Relaxed surfaces of AuCsIn2S4 (P-3m1)

Miller indices refer to the conventional cell with roughly a = 3.9 Å, c = 15.2 Å. A slab's termination, or an adsorbate's site, needn't be the most stable one. Unless it was free, the lattice is the bulk crystal's, which may come from another functional.

A (01-12) slab (4 Au, 4 Cs, 8 In and 16 S atoms), relaxed in r2SCAN+rVV10:
32
Lattice="3.8925 0 0 0 16.6744 0 0 0 27.4704" pbc="T T F"
S 0 1.996 8.154
Cs 1.946 8.135 8.542
In 1.946 3.409 9.017
S 0 5.317 9.048
S 0 11.219 8.991
Au 0 16.669 9.275
In 1.946 12.702 9.788
S 0 14.519 10.079
S 1.946 3.424 11.523
In 0 5.221 11.66
S 1.946 6.932 12.04
Cs 0 9.68 12.03
Au 1.946 1.323 12.399
S 1.946 12.449 12.351
In 0 14.227 12.704
S 1.946 15.866 13.19
S 0 4.897 14.28
In 1.946 6.536 14.766
Au 0 2.766 15.071
S 0 8.314 15.12
Cs 1.946 11.084 15.441
S 0 13.832 15.431
In 1.946 15.542 15.81
S 0 0.665 15.947
S 1.946 6.244 17.391
In 0 8.062 17.683
Au 1.946 4.095 18.196
S 1.946 15.446 18.422
In 0 0.68 18.454
S 1.946 9.544 18.479
Cs 0 12.629 18.928
S 1.946 2.093 19.316

A (01-11) slab (8 Au, 8 Cs, 16 In and 32 S atoms), relaxed in r2SCAN+rVV10:
64
Lattice="7.785 0 0 -1.9462 15.6187 0 0 0 29.5462" pbc="T T F"
Cs 0.456 14.869 7.627
S 1.495 11.223 8.373
S 5.31 10.641 8.645
S 0.202 2.298 9.135
S 4.131 2.318 9.145
In -0.49 11.717 9.73
In 3.528 11.99 9.781
Au 0.026 0.212 10.091
Cs 2.028 8.248 10.107
In 2.123 3.503 10.322
In 6.015 3.595 10.282
Au 4.209 0.348 10.359
S 5.68 13.58 10.499
S 1.854 13.733 10.691
S 0.118 5.327 10.776
S 3.953 5.321 10.798
Cs 5.84 8.111 10.996
S -0.158 10.9 12.096
S 3.672 10.9 12.111
S 2.053 2.875 12.742
S 5.949 2.899 12.692
In 5.682 12.512 12.952
In 1.82 12.563 12.994
Au 5.857 0.679 13.216
Au 1.925 0.659 13.255
In 0.103 4.604 13.311
In 4.001 4.604 13.322
S -0.154 14.063 13.768
S 3.805 14.089 13.785
S 2.039 6.181 14.048
S 5.933 6.209 14.07
Cs 0.039 8.899 14.764
Cs 3.853 8.902 14.782
S 1.854 11.62 15.498
S 5.745 11.592 15.476
S 0.088 3.713 15.761
S 4.046 3.738 15.779
In -0.108 13.197 16.224
In 3.79 13.198 16.235
Au -0.018 1.504 16.33
Au 3.914 1.524 16.291
In 2.073 5.238 16.553
In 5.996 5.289 16.594
S 1.839 14.927 16.804
S 5.729 14.903 16.855
S 0.22 6.901 17.435
S 4.051 6.901 17.45
Cs 5.838 9.69 18.55
S -0.061 12.481 18.748
S 3.775 12.474 18.77
S 2.038 4.069 18.855
S 5.997 4.221 19.047
Au 1.63 1.835 19.188
In 1.77 14.298 19.224
In 5.662 14.207 19.264
Cs 1.864 9.554 19.439
Au 5.813 1.971 19.456
In 0.364 5.811 19.765
In 4.383 6.085 19.816
S -0.238 15.484 20.402
S 3.691 15.503 20.411
S 6.367 7.161 20.901
S 2.398 6.579 21.173
Cs 3.436 2.932 21.919

A (10-10) slab (4 Au, 4 Cs, 8 In and 16 S atoms), relaxed in r2SCAN+rVV10:
32
Lattice="3.8925 0 0 0 15.2506 0 0 0 30.9876" pbc="T T F"
S 1.946 10.668 8.065
In 0 11.569 9.371
Cs 1.946 7.848 9.737
S 1.946 2.369 10.355
S 1.946 13.065 10.523
Au 1.946 0.096 10.674
S 0 10.105 11.544
In 0 3.251 11.751
S 1.946 4.979 12.563
In 1.946 11.594 12.648
Cs 0 7.538 13.691
S 0 12.893 13.81
Au 0 15.169 13.938
S 0 2.202 14.019
S 1.946 10.124 14.928
In 1.946 3.737 14.965
In 0 11.514 16.023
S 0 5.126 16.059
Au 1.946 0.081 17.05
S 1.946 13.049 16.969
S 1.946 2.357 17.178
Cs 1.946 7.712 17.296
In 0 3.657 18.34
S 0 10.272 18.425
In 1.946 11.999 19.237
S 1.946 5.146 19.444
Au 0 15.155 20.314
S 0 2.185 20.465
S 0 12.881 20.633
Cs 0 7.403 21.251
In 1.946 3.681 21.617
S 0 4.582 22.923
